Relaxed structures from a DFT study of these cases:
- dichlorodimethylsilane adsorbed on amorphous Al2O3 with 7.2 OH per nm²
- the reaction O-H* + SiMe2Cl2 → O-SiMe2Cl* + HCl (SiMe2Cl2 = dichlorodimethylsilane) on amorphous Al2O3 with 7.2 OH per nm²
- the reaction SiMe2Cl2 → SiMe2Cl* + Cl* (SiMe2Cl2 = dichlorodimethylsilane) on amorphous Al2O3 with 7.2 OH per nm²

They can include metastable forms and reference structures, such as a clean host or a free molecule. Learned potentials proposed many of the starting structures, and made any amorphous part.

A slab (Al36C2Cl2H20O61Si), relaxed in r2SCAN+rVV10 with the first 52 atoms held:
122
Lattice="10.3634 0 0 -0.0736 10.699 0 0 0 30" pbc="T T F"
H 0.559 4.656 6
H 9.607 0.713 6.198
H 5.632 10.403 6.731
O 0.467 5.129 6.828
O 9.748 10.666 6.761
H 9.216 6.821 7.071
O 5.081 10.394 7.52
H 5.85 3.325 7.611
H 1.074 0.032 7.696
O 8.667 6.339 7.703
O 9.895 2.857 7.856
O 7.309 9.059 7.923
O 7.394 1.112 8.008
O 5.21 2.731 8.013
O 2.407 3.369 8.13
Al 9.449 4.684 8.081
Al 1.776 5.05 8.104
O 2.843 6.349 8.106
Al 8.641 10.293 8.097
O 1.708 0.529 8.281
Al 1.059 2.227 8.485
Al 5.694 1.061 8.626
O 7.882 4.029 8.639
O 9.609 8.793 8.656
Al 8.473 2.212 8.85
Al 5.698 9.097 8.78
Al 8.071 7.672 8.858
O 3.776 9.044 9.201
Al 3.864 3.176 9.336
O 0.419 4.942 9.326
O 9.387 0.712 9.424
Al 3.141 7.388 9.432
O 4.031 1.361 9.509
O 6.329 7.542 9.528
Al 2.936 10.63 9.5
O 5.972 10.427 9.972
Al 6.879 4.149 10.114
O 0.801 2.328 10.245
O 5.134 4.168 10.174
Al 10.305 8.272 10.16
O 1.593 7.613 10.329
O 9.011 7.104 10.36
O 7.605 2.534 10.503
O 2.728 4.054 10.619
Al 0.226 0.58 10.739
O 4.096 6.629 10.674
Al 0.954 4.024 10.782
O 1.936 10.629 10.955
O 7.274 5.504 11.122
Al 5.875 6.843 11.183
O 9.971 9.604 11.252
Al 4.009 4.947 11.604
Al 5.877 10.119 11.64
Al 8.893 5.928 11.707
O 10.068 4.554 11.957
Al 8.006 1.816 12.092
Al 1.992 7.276 12.08
O 9.724 1.306 12.209
O 6.369 8.453 12.197
O 4.378 10.545 12.496
O 6.866 0.557 12.582
O 2.479 5.652 12.568
O 5.235 5.975 12.62
O 0.284 7.434 12.674
Al 2.543 10.394 12.684
O 4.507 3.595 12.791
Al 10.098 9.137 12.901
O 2.749 8.531 13.065
O 7.612 3.117 13.179
O 2.298 1.433 13.292
O 8.628 5.93 13.516
O 0.888 10.234 13.529
Al 0.37 1.219 13.726
Al 3.508 2.545 13.764
Al 6.018 3.343 13.806
Al 9.702 4.347 13.834
Al 7.075 8.515 13.877
Al 5.365 0.233 14.03
O 8.824 8.611 13.959
Al 2.26 5.397 14.303
Al 5.148 6.152 14.323
O 0.218 2.886 14.361
O 5.056 1.912 14.489
Al 9.961 7.05 14.462
O 0.56 5.522 14.556
H 1.614 3.331 14.799
O 2.579 3.706 14.76
O 6.501 7.152 14.807
O 6.624 9.995 14.789
O 6.041 4.725 14.928
O 3.505 6.554 14.878
Al 2.862 8.341 14.933
O 3.9 9.986 14.903
O 9.436 0.836 14.976
Al 7.656 5.634 15.107
O 1.007 8.045 15.185
O 8.65 4.161 15.358
Al 8.02 10.671 15.701
Al 9.237 2.517 15.789
O 8.863 6.763 15.948
H 3.936 10.04 15.875
H 0.893 8.275 16.116
O 7.61 1.613 16.299
H 8.562 7.607 16.348
H 3.549 1.645 16.437
O 3.052 8.575 16.698
O 8.375 9.414 16.847
H 6.96 1.913 16.941
H 1.897 1.6 17.13
H 3.206 7.806 17.247
O 10.166 2.52 17.257
C 2.968 1.537 17.352
H 0.071 3.383 17.576
H 8.86 9.636 17.642
H 3.18 0.555 17.787
Cl 2.677 4.701 17.923
Si 3.414 2.865 18.542
Cl 5.487 3.064 18.581
H 1.737 2.507 20.268
C 2.827 2.587 20.268
H 3.242 1.658 20.663
H 3.117 3.407 20.925

A slab (Al36C2Cl2H20O61Si), relaxed in r2SCAN+rVV10 with the first 52 atoms held:
122
Lattice="10.3634 0 0 -0.0736 10.699 0 0 0 30" pbc="T T F"
H 0.559 4.656 6
H 9.607 0.713 6.198
H 5.632 10.403 6.731
O 0.467 5.129 6.828
O 9.748 10.666 6.761
H 9.216 6.821 7.071
O 5.081 10.394 7.52
H 5.85 3.325 7.611
H 1.074 0.032 7.696
O 8.667 6.339 7.703
O 9.895 2.857 7.856
O 7.309 9.059 7.923
O 7.394 1.112 8.008
O 5.21 2.731 8.013
O 2.407 3.369 8.13
Al 9.449 4.684 8.081
Al 1.776 5.05 8.104
O 2.843 6.349 8.106
Al 8.641 10.293 8.097
O 1.708 0.529 8.281
Al 1.059 2.227 8.485
Al 5.694 1.061 8.626
O 7.882 4.029 8.639
O 9.609 8.793 8.656
Al 8.473 2.212 8.85
Al 5.698 9.097 8.78
Al 8.071 7.672 8.858
O 3.776 9.044 9.201
Al 3.864 3.176 9.336
O 0.419 4.942 9.326
O 9.387 0.712 9.424
Al 3.141 7.388 9.432
O 4.031 1.361 9.509
O 6.329 7.542 9.528
Al 2.936 10.63 9.5
O 5.972 10.427 9.972
Al 6.879 4.149 10.114
O 0.801 2.328 10.245
O 5.134 4.168 10.174
Al 10.305 8.272 10.16
O 1.593 7.613 10.329
O 9.011 7.104 10.36
O 7.605 2.534 10.503
O 2.728 4.054 10.619
Al 0.226 0.58 10.739
O 4.096 6.629 10.674
Al 0.954 4.024 10.782
O 1.936 10.629 10.955
O 7.274 5.504 11.122
Al 5.875 6.843 11.183
O 9.971 9.604 11.252
Al 4.009 4.947 11.604
Al 5.89 10.119 11.642
Al 8.888 5.922 11.695
O 10.059 4.548 11.949
Al 8.019 1.82 12.087
Al 2.002 7.272 12.084
O 9.745 1.311 12.224
O 6.386 8.444 12.184
O 6.878 0.573 12.549
O 4.384 10.517 12.508
O 2.491 5.66 12.582
O 5.234 5.976 12.621
O 0.292 7.441 12.678
Al 2.547 10.406 12.686
O 4.52 3.567 12.767
Al 10.091 9.135 12.892
O 2.736 8.543 13.073
O 7.643 3.127 13.181
O 2.317 1.414 13.347
O 8.623 5.925 13.503
O 0.879 10.214 13.556
Al 0.381 1.193 13.745
Al 3.496 2.593 13.839
Al 6.018 3.324 13.785
Al 9.675 4.351 13.815
Al 7.082 8.498 13.867
Al 5.341 0.225 14.039
O 8.837 8.606 13.964
O 0.313 2.913 14.312
Al 2.278 5.365 14.327
Al 5.144 6.138 14.326
Al 9.976 7.041 14.436
O 5.067 1.899 14.488
O 0.554 5.511 14.533
H 1.234 3.245 14.652
O 6.627 9.992 14.72
O 2.65 3.755 14.805
O 6.501 7.144 14.807
O 6.058 4.714 14.912
O 3.513 6.602 14.892
Al 2.863 8.337 14.917
O 9.395 0.911 14.976
O 3.887 9.908 14.968
Al 7.657 5.633 15.096
O 8.658 4.136 15.347
O 1.063 8.013 15.251
Al 7.996 10.647 15.689
Al 9.111 2.504 15.915
O 8.881 6.753 15.919
H 4.102 10.177 15.899
H 0.888 7.841 16.194
H 8.611 7.615 16.314
O 7.566 1.56 16.364
O 8.448 9.369 16.782
O 3.133 8.407 16.932
H 6.858 1.663 17.008
H 4.021 8.842 17.142
H 0.689 10.312 17.105
O 10.135 2.526 17.287
H 0.191 3.342 17.557
H 7.875 9.332 17.555
Cl 5.225 10.357 17.629
H 2.093 0.452 17.924
C 1.293 10.338 18.015
Cl 0.79 7.193 18.273
Si 2.169 8.75 18.294
H 0.616 10.584 18.834
H 3.694 7.625 19.846
C 3.163 8.578 19.831
H 3.89 9.386 19.911
H 2.496 8.608 20.696

A slab (Al36C2Cl2H20O61Si), relaxed in r2SCAN+rVV10 with the first 52 atoms held:
122
Lattice="10.3634 0 0 -0.0736 10.699 0 0 0 30" pbc="T T F"
H 0.559 4.656 6
H 9.607 0.713 6.198
H 5.632 10.403 6.731
O 0.467 5.129 6.828
O 9.748 10.666 6.761
H 9.216 6.821 7.071
O 5.081 10.394 7.52
H 5.85 3.325 7.611
H 1.074 0.032 7.696
O 8.667 6.339 7.703
O 9.895 2.857 7.856
O 7.309 9.059 7.923
O 7.394 1.112 8.008
O 5.21 2.731 8.013
O 2.407 3.369 8.13
Al 9.449 4.684 8.081
Al 1.776 5.05 8.104
O 2.843 6.349 8.106
Al 8.641 10.293 8.097
O 1.708 0.529 8.281
Al 1.059 2.227 8.485
Al 5.694 1.061 8.626
O 7.882 4.029 8.639
O 9.609 8.793 8.656
Al 8.473 2.212 8.85
Al 5.698 9.097 8.78
Al 8.071 7.672 8.858
O 3.776 9.044 9.201
Al 3.864 3.176 9.336
O 0.419 4.942 9.326
O 9.387 0.712 9.424
Al 3.141 7.388 9.432
O 4.031 1.361 9.509
O 6.329 7.542 9.528
Al 2.936 10.63 9.5
O 5.972 10.427 9.972
Al 6.879 4.149 10.114
O 0.801 2.328 10.245
O 5.134 4.168 10.174
Al 10.305 8.272 10.16
O 1.593 7.613 10.329
O 9.011 7.104 10.36
O 7.605 2.534 10.503
O 2.728 4.054 10.619
Al 0.226 0.58 10.739
O 4.096 6.629 10.674
Al 0.954 4.024 10.782
O 1.936 10.629 10.955
O 7.274 5.504 11.122
Al 5.875 6.843 11.183
O 9.971 9.604 11.252
Al 4.009 4.947 11.604
Al 5.873 10.121 11.642
Al 8.894 5.929 11.704
O 10.067 4.553 11.956
Al 8.007 1.814 12.092
Al 1.993 7.275 12.079
O 9.728 1.305 12.216
O 6.368 8.453 12.194
O 4.377 10.543 12.511
O 6.868 0.556 12.578
O 2.479 5.65 12.566
O 5.235 5.974 12.615
O 0.285 7.432 12.666
Al 2.543 10.393 12.68
O 4.498 3.599 12.811
Al 10.101 9.135 12.899
O 2.748 8.529 13.067
O 7.612 3.113 13.181
O 2.306 1.427 13.321
O 8.627 5.934 13.509
O 0.891 10.233 13.525
Al 0.374 1.217 13.739
Al 3.51 2.547 13.796
Al 6.019 3.332 13.818
Al 9.699 4.348 13.831
Al 7.08 8.515 13.872
Al 5.372 0.218 14.046
O 8.828 8.604 13.951
Al 2.258 5.392 14.296
Al 5.149 6.148 14.317
O 0.211 2.887 14.367
O 5.056 1.898 14.497
Al 9.958 7.05 14.453
O 0.558 5.521 14.551
H 1.612 3.336 14.828
O 2.574 3.71 14.793
O 6.498 7.154 14.802
O 6.65 9.994 14.783
O 6.045 4.726 14.924
O 3.507 6.539 14.881
Al 2.86 8.325 14.936
O 3.967 9.902 14.935
O 9.466 0.832 15.01
Al 7.655 5.642 15.098
O 1 8.045 15.169
O 8.647 4.174 15.351
Al 8.027 10.677 15.71
Al 9.225 2.529 15.785
O 8.863 6.768 15.944
H 4.07 9.926 15.905
H 2.787 1.106 16.118
H 0.916 8.218 16.117
O 7.595 1.633 16.247
H 8.567 7.615 16.341
O 2.977 8.512 16.718
H 6.916 1.908 16.868
O 8.386 9.418 16.853
C 2.477 1.044 17.163
H 3.236 7.75 17.234
H 2.172 0.01 17.348
H 1.619 1.708 17.32
O 10.093 2.595 17.29
H 8.894 9.633 17.636
H 10.143 3.462 17.693
Cl 4.741 3.254 17.758
Cl 5.367 0.033 18.076
Si 3.861 1.454 18.293
C 3.406 1.531 20.079
H 2.647 2.3 20.237
H 2.995 0.571 20.4
H 4.273 1.763 20.698

A slab (Al36C2Cl2H20O61Si), relaxed in r2SCAN+rVV10 with the first 52 atoms held:
122
Lattice="10.3634 0 0 -0.0736 10.699 0 0 0 30" pbc="T T F"
H 0.559 4.656 6
H 9.607 0.713 6.198
H 5.632 10.403 6.731
O 0.467 5.129 6.828
O 9.748 10.666 6.761
H 9.216 6.821 7.071
O 5.081 10.394 7.52
H 5.85 3.325 7.611
H 1.074 0.032 7.696
O 8.667 6.339 7.703
O 9.895 2.857 7.856
O 7.309 9.059 7.923
O 7.394 1.112 8.008
O 5.21 2.731 8.013
O 2.407 3.369 8.13
Al 9.449 4.684 8.081
Al 1.776 5.05 8.104
O 2.843 6.349 8.106
Al 8.641 10.293 8.097
O 1.708 0.529 8.281
Al 1.059 2.227 8.485
Al 5.694 1.061 8.626
O 7.882 4.029 8.639
O 9.609 8.793 8.656
Al 8.473 2.212 8.85
Al 5.698 9.097 8.78
Al 8.071 7.672 8.858
O 3.776 9.044 9.201
Al 3.864 3.176 9.336
O 0.419 4.942 9.326
O 9.387 0.712 9.424
Al 3.141 7.388 9.432
O 4.031 1.361 9.509
O 6.329 7.542 9.528
Al 2.936 10.63 9.5
O 5.972 10.427 9.972
Al 6.879 4.149 10.114
O 0.801 2.328 10.245
O 5.134 4.168 10.174
Al 10.305 8.272 10.16
O 1.593 7.613 10.329
O 9.011 7.104 10.36
O 7.605 2.534 10.503
O 2.728 4.054 10.619
Al 0.226 0.58 10.739
O 4.096 6.629 10.674
Al 0.954 4.024 10.782
O 1.936 10.629 10.955
O 7.274 5.504 11.122
Al 5.875 6.843 11.183
O 9.971 9.604 11.252
Al 4.009 4.947 11.604
Al 5.891 10.119 11.642
Al 8.888 5.922 11.695
O 10.059 4.549 11.949
Al 8.019 1.82 12.088
Al 2.002 7.272 12.084
O 9.745 1.312 12.224
O 6.386 8.444 12.185
O 6.879 0.572 12.549
O 4.385 10.516 12.508
O 2.492 5.661 12.582
O 5.234 5.976 12.621
O 0.293 7.441 12.679
Al 2.547 10.406 12.686
O 4.52 3.567 12.767
Al 10.091 9.135 12.892
O 2.736 8.544 13.074
O 7.643 3.127 13.181
O 2.318 1.414 13.347
O 8.623 5.925 13.503
O 0.879 10.214 13.556
Al 0.381 1.194 13.744
Al 3.497 2.593 13.839
Al 6.018 3.324 13.784
Al 9.676 4.351 13.815
Al 7.083 8.498 13.867
Al 5.341 0.224 14.039
O 8.837 8.606 13.964
O 0.315 2.914 14.31
Al 2.279 5.365 14.328
Al 5.144 6.138 14.326
Al 9.977 7.041 14.437
O 5.067 1.899 14.488
O 0.555 5.512 14.534
H 1.235 3.245 14.651
O 6.628 9.992 14.719
O 2.651 3.756 14.805
O 6.501 7.144 14.807
O 6.058 4.714 14.912
O 3.513 6.602 14.892
Al 2.863 8.338 14.917
O 9.393 0.914 14.975
O 3.888 9.909 14.969
Al 7.657 5.632 15.096
O 8.658 4.134 15.347
O 1.063 8.015 15.252
Al 7.996 10.645 15.688
Al 9.108 2.503 15.916
O 8.881 6.752 15.919
H 4.102 10.179 15.899
H 0.887 7.848 16.195
H 8.61 7.614 16.314
O 7.565 1.556 16.366
O 8.456 9.368 16.778
O 3.134 8.408 16.932
H 6.855 1.657 17.008
H 4.021 8.844 17.141
H 0.706 10.322 17.1
O 10.132 2.522 17.289
H 0.195 3.335 17.558
H 7.901 9.336 17.564
Cl 5.223 10.361 17.63
H 2.098 0.454 17.946
C 1.297 10.34 18.019
Cl 0.79 7.196 18.273
Si 2.171 8.75 18.295
H 0.607 10.578 18.83
H 3.704 7.625 19.839
C 3.166 8.575 19.831
H 3.888 9.387 19.914
H 2.502 8.595 20.697

A slab (Al36C2Cl2H20O61Si), relaxed in r2SCAN+rVV10 with the first 52 atoms held:
122
Lattice="10.3634 0 0 -0.0736 10.699 0 0 0 30" pbc="T T F"
H 0.559 4.656 6
H 9.607 0.713 6.198
H 5.632 10.403 6.731
O 0.467 5.129 6.828
O 9.748 10.666 6.761
H 9.216 6.821 7.071
O 5.081 10.394 7.52
H 5.85 3.325 7.611
H 1.074 0.032 7.696
O 8.667 6.339 7.703
O 9.895 2.857 7.856
O 7.309 9.059 7.923
O 7.394 1.112 8.008
O 5.21 2.731 8.013
O 2.407 3.369 8.13
Al 9.449 4.684 8.081
Al 1.776 5.05 8.104
O 2.843 6.349 8.106
Al 8.641 10.293 8.097
O 1.708 0.529 8.281
Al 1.059 2.227 8.485
Al 5.694 1.061 8.626
O 7.882 4.029 8.639
O 9.609 8.793 8.656
Al 8.473 2.212 8.85
Al 5.698 9.097 8.78
Al 8.071 7.672 8.858
O 3.776 9.044 9.201
Al 3.864 3.176 9.336
O 0.419 4.942 9.326
O 9.387 0.712 9.424
Al 3.141 7.388 9.432
O 4.031 1.361 9.509
O 6.329 7.542 9.528
Al 2.936 10.63 9.5
O 5.972 10.427 9.972
Al 6.879 4.149 10.114
O 0.801 2.328 10.245
O 5.134 4.168 10.174
Al 10.305 8.272 10.16
O 1.593 7.613 10.329
O 9.011 7.104 10.36
O 7.605 2.534 10.503
O 2.728 4.054 10.619
Al 0.226 0.58 10.739
O 4.096 6.629 10.674
Al 0.954 4.024 10.782
O 1.936 10.629 10.955
O 7.274 5.504 11.122
Al 5.875 6.843 11.183
O 9.971 9.604 11.252
Al 4.009 4.947 11.604
Al 5.877 10.118 11.639
Al 8.894 5.928 11.707
O 10.068 4.554 11.957
Al 8.006 1.815 12.092
Al 1.992 7.276 12.08
O 9.724 1.307 12.209
O 6.37 8.454 12.197
O 4.379 10.546 12.495
O 6.865 0.556 12.582
O 2.48 5.653 12.568
O 5.235 5.975 12.62
O 0.283 7.433 12.672
Al 2.544 10.394 12.683
O 4.506 3.595 12.791
Al 10.099 9.136 12.901
O 2.748 8.532 13.064
O 7.612 3.117 13.179
O 2.299 1.433 13.294
O 8.627 5.929 13.515
O 0.888 10.235 13.529
Al 0.371 1.219 13.727
Al 3.509 2.545 13.766
Al 6.018 3.344 13.806
Al 9.701 4.346 13.834
Al 7.076 8.516 13.878
Al 5.371 0.233 14.028
O 8.825 8.61 13.959
Al 2.26 5.397 14.302
Al 5.147 6.153 14.323
O 0.219 2.886 14.362
O 5.059 1.911 14.488
Al 9.96 7.049 14.461
O 0.559 5.522 14.555
H 1.612 3.332 14.795
O 2.577 3.707 14.758
O 6.5 7.153 14.807
O 6.631 9.997 14.791
O 6.041 4.725 14.927
O 3.504 6.554 14.88
Al 2.861 8.341 14.933
O 3.914 9.973 14.901
O 9.439 0.839 14.981
Al 7.655 5.634 15.106
O 1.005 8.046 15.181
O 8.649 4.16 15.357
Al 8.026 10.67 15.707
Al 9.238 2.519 15.795
O 8.863 6.762 15.948
H 3.952 10.028 15.873
H 0.888 8.285 16.11
O 7.616 1.61 16.314
H 8.565 7.606 16.349
H 3.553 1.59 16.4
O 3.04 8.583 16.699
O 8.39 9.409 16.846
H 1.866 1.583 17.014
H 6.974 1.896 16.97
C 2.921 1.461 17.278
O 10.168 2.538 17.262
H 3.181 7.817 17.255
H 0.069 3.407 17.571
H 8.871 9.627 17.644
H 3.07 0.451 17.673
Cl 2.815 4.615 17.943
Si 3.357 2.711 18.553
Cl 5.43 2.745 18.763
H 1.513 2.416 20.102
C 2.6 2.417 20.208
H 2.91 1.446 20.598
H 2.884 3.189 20.922

A slab (Al36C2Cl2H20O61Si), relaxed in r2SCAN+rVV10 with the first 52 atoms held:
122
Lattice="10.3634 0 0 -0.0736 10.699 0 0 0 30" pbc="T T F"
H 0.559 4.656 6
H 9.607 0.713 6.198
H 5.632 10.403 6.731
O 0.467 5.129 6.828
O 9.748 10.666 6.761
H 9.216 6.821 7.071
O 5.081 10.394 7.52
H 5.85 3.325 7.611
H 1.074 0.032 7.696
O 8.667 6.339 7.703
O 9.895 2.857 7.856
O 7.309 9.059 7.923
O 7.394 1.112 8.008
O 5.21 2.731 8.013
O 2.407 3.369 8.13
Al 9.449 4.684 8.081
Al 1.776 5.05 8.104
O 2.843 6.349 8.106
Al 8.641 10.293 8.097
O 1.708 0.529 8.281
Al 1.059 2.227 8.485
Al 5.694 1.061 8.626
O 7.882 4.029 8.639
O 9.609 8.793 8.656
Al 8.473 2.212 8.85
Al 5.698 9.097 8.78
Al 8.071 7.672 8.858
O 3.776 9.044 9.201
Al 3.864 3.176 9.336
O 0.419 4.942 9.326
O 9.387 0.712 9.424
Al 3.141 7.388 9.432
O 4.031 1.361 9.509
O 6.329 7.542 9.528
Al 2.936 10.63 9.5
O 5.972 10.427 9.972
Al 6.879 4.149 10.114
O 0.801 2.328 10.245
O 5.134 4.168 10.174
Al 10.305 8.272 10.16
O 1.593 7.613 10.329
O 9.011 7.104 10.36
O 7.605 2.534 10.503
O 2.728 4.054 10.619
Al 0.226 0.58 10.739
O 4.096 6.629 10.674
Al 0.954 4.024 10.782
O 1.936 10.629 10.955
O 7.274 5.504 11.122
Al 5.875 6.843 11.183
O 9.971 9.604 11.252
Al 4.009 4.947 11.604
Al 5.889 10.127 11.644
Al 8.89 5.934 11.703
O 10.051 4.546 11.95
Al 8.023 1.817 12.085
Al 1.988 7.267 12.082
O 9.749 1.324 12.216
O 6.372 8.451 12.188
O 4.391 10.537 12.507
O 6.895 0.557 12.574
O 2.472 5.647 12.565
O 5.233 5.967 12.619
O 0.268 7.423 12.669
Al 2.554 10.394 12.691
O 4.519 3.558 12.758
Al 10.092 9.124 12.897
O 2.735 8.531 13.06
O 7.65 3.127 13.178
O 2.31 1.426 13.332
O 8.608 5.925 13.515
O 0.881 10.219 13.534
Al 0.402 1.198 13.718
Al 3.497 2.59 13.83
Al 6.02 3.332 13.766
Al 9.653 4.355 13.806
Al 7.064 8.506 13.866
O 8.814 8.622 13.962
Al 5.337 0.231 14.056
O 0.297 2.914 14.328
Al 2.262 5.356 14.306
Al 5.13 6.137 14.325
O 5.077 1.916 14.502
O 0.541 5.5 14.535
Al 9.959 7.035 14.463
H 1.219 3.247 14.659
O 2.646 3.748 14.805
O 6.492 7.143 14.793
O 6.618 9.989 14.784
O 9.416 0.914 14.945
O 6.045 4.706 14.907
O 3.493 6.565 14.869
Al 2.839 8.324 14.93
O 3.873 9.988 14.909
Al 7.636 5.631 15.113
O 0.988 8.032 15.184
O 8.646 4.132 15.351
Al 8.048 10.639 15.657
Al 9.161 2.508 15.873
O 8.858 6.742 15.945
H 3.831 10.055 15.881
H 0.928 8.17 16.14
O 7.615 1.545 16.366
H 8.571 7.588 16.351
O 2.947 8.563 16.706
O 8.454 9.395 16.795
H 6.966 1.774 17.033
H 5.373 3.201 17.017
H 2.654 4.499 17.094
H 3.519 7.98 17.207
O 10.157 2.522 17.273
H 0.188 3.349 17.546
H 8.978 9.619 17.565
Cl 5.524 6.401 17.843
C 5.41 3.252 18.109
C 2.741 4.82 18.136
H 2.309 5.816 18.25
H 6.449 3.302 18.446
H 4.936 2.363 18.533
Si 4.51 4.773 18.65
H 2.176 4.121 18.757
Cl 4.648 4.96 20.69

A slab (Al36C2ClH19O61Si), relaxed in r2SCAN+rVV10 with the first 52 atoms held:
120
Lattice="10.3634 0 0 -0.0736 10.699 0 0 0 30" pbc="T T F"
H 0.559 4.656 6
H 9.607 0.713 6.198
H 5.632 10.403 6.731
O 0.467 5.129 6.828
O 9.748 10.666 6.761
H 9.216 6.821 7.071
O 5.081 10.394 7.52
H 5.85 3.325 7.611
H 1.074 0.032 7.696
O 8.667 6.339 7.703
O 9.895 2.857 7.856
O 7.309 9.059 7.923
O 7.394 1.112 8.008
O 5.21 2.731 8.013
O 2.407 3.369 8.13
Al 9.449 4.684 8.081
Al 1.776 5.05 8.104
O 2.843 6.349 8.106
Al 8.641 10.293 8.097
O 1.708 0.529 8.281
Al 1.059 2.227 8.485
Al 5.694 1.061 8.626
O 7.882 4.029 8.639
O 9.609 8.793 8.656
Al 8.473 2.212 8.85
Al 5.698 9.097 8.78
Al 8.071 7.672 8.858
O 3.776 9.044 9.201
Al 3.864 3.176 9.336
O 0.419 4.942 9.326
O 9.387 0.712 9.424
Al 3.141 7.388 9.432
O 4.031 1.361 9.509
O 6.329 7.542 9.528
Al 2.936 10.63 9.5
O 5.972 10.427 9.972
Al 6.879 4.149 10.114
O 0.801 2.328 10.245
O 5.134 4.168 10.174
Al 10.305 8.272 10.16
O 1.593 7.613 10.329
O 9.011 7.104 10.36
O 7.605 2.534 10.503
O 2.728 4.054 10.619
Al 0.226 0.58 10.739
O 4.096 6.629 10.674
Al 0.954 4.024 10.782
O 1.936 10.629 10.955
O 7.274 5.504 11.122
Al 5.875 6.843 11.183
O 9.971 9.604 11.252
Al 4.009 4.947 11.604
Al 5.884 10.114 11.636
Al 8.891 5.932 11.7
O 10.053 4.544 11.951
Al 8.01 1.818 12.09
Al 1.99 7.267 12.085
O 9.738 1.323 12.213
O 6.375 8.45 12.194
O 4.385 10.534 12.484
O 6.872 0.559 12.577
O 2.479 5.651 12.573
O 5.235 5.973 12.622
O 0.27 7.422 12.665
Al 2.553 10.396 12.69
O 4.513 3.568 12.767
Al 10.092 9.123 12.895
O 2.726 8.535 13.069
O 7.628 3.122 13.183
O 2.305 1.425 13.327
O 8.61 5.921 13.509
O 0.877 10.219 13.54
Al 0.393 1.199 13.715
Al 3.488 2.592 13.829
Al 6.008 3.34 13.785
Al 9.67 4.358 13.809
Al 7.065 8.509 13.879
Al 5.366 0.249 14.011
O 8.815 8.609 13.952
O 0.299 2.91 14.337
Al 2.267 5.363 14.32
Al 5.128 6.149 14.328
O 5.066 1.913 14.495
O 0.544 5.505 14.53
Al 9.958 7.035 14.454
H 1.241 3.249 14.656
O 2.622 3.743 14.796
O 6.49 7.149 14.809
O 6.619 10 14.783
O 9.395 0.913 14.929
O 6.044 4.72 14.919
O 3.492 6.586 14.879
Al 2.833 8.339 14.941
O 3.892 9.983 14.878
Al 7.643 5.628 15.098
O 0.99 8.022 15.201
O 8.657 4.133 15.347
Al 8.035 10.656 15.673
H 3.88 10.135 15.834
Al 9.178 2.508 15.862
O 8.855 6.742 15.935
H 0.831 8.122 16.154
H 8.562 7.589 16.335
O 7.61 1.574 16.368
O 3.02 8.58 16.708
O 8.413 9.402 16.798
H 7.048 1.774 17.117
O 10.176 2.435 17.258
H 9.115 9.517 17.445
H 0.3 3.201 17.555
H 1.878 0.558 17.823
Si 2.617 8.949 18.204
H 3.584 0.545 18.305
C 2.608 0.082 18.483
Cl 0.63 8.256 18.495
H 3.62 6.979 19.269
H 4.687 8.381 19.386
H 2.317 0.315 19.509
C 3.647 8.054 19.453
H 3.296 8.237 20.47
